Relaxed crystal structures

TiTaN (P3m1), relaxed in r2SCAN:
{"group": "P3m1", "cell": {"a": 3.026, "c": 4.837}, "sites": [["Ti", "1a", 0, 0, 0], ["Ta", "1b", "1/3", "2/3", 0.4926], ["N", "1c", "2/3", "1/3", 0.7601]]}

TiTaN (P4/nmm), relaxed in r2SCAN:
{"group": "P4/nmm", "origin": 2, "cell": {"a": 2.954, "c": 8.702}, "sites": [["Ti", "2c", 0.25, 0.25, 0.1137], ["N", "2c", 0.25, 0.25, 0.8732], ["Ta", "2c", 0.25, 0.25, 0.6299]]}

TiTaCu (P4/nmm), relaxed in r2SCAN:
{"group": "P4/nmm", "origin": 2, "cell": {"a": 3.205, "c": 9.037}, "sites": [["Ti", "2c", 0.25, 0.25, 0.2243], ["Ta", "2c", 0.25, 0.25, 0.5915], ["Cu", "2c", 0.25, 0.25, 0.9299]]}

Ti5TaN6 (C2/m), relaxed in r2SCAN:
{"group": "C2/m", "cell": {"a": 5.222, "b": 9.048, "c": 5.221, "beta": 109.46}, "sites": [["Ti", "2a", 0, 0, 0], ["Ti", "4g", 0, 0.3307, 0], ["Ti", "4h", 0, 0.1662, 0.5], ["Ta", "2d", 0, 0.5, 0.5], ["N", "4i", 0.2485, 0, 0.753], ["N", "8j", 0.2484, 0.1679, 0.2492]]}

Ti2TaPt5 (P4/mmm), relaxed in r2SCAN:
{"group": "P4/mmm", "cell": {"a": 3.949, "c": 7.932}, "sites": [["Ta", "1a", 0, 0, 0], ["Pt", "1c", 0.5, 0.5, 0], ["Pt", "4i", 0, 0.5, 0.2539], ["Ti", "1b", 0, 0, 0.5], ["Ti", "1d", 0.5, 0.5, 0.5]]}

TiTaCu2 (P4/nmm), relaxed in r2SCAN:
{"group": "P4/nmm", "origin": 2, "cell": {"a": 3.158, "c": 11.692}, "sites": [["Cu", "2c", 0.25, 0.25, 0.0524], ["Cu", "2c", 0.25, 0.25, 0.8401], ["Ti", "2c", 0.25, 0.25, 0.2837], ["Ta", "2c", 0.25, 0.25, 0.5728]]}
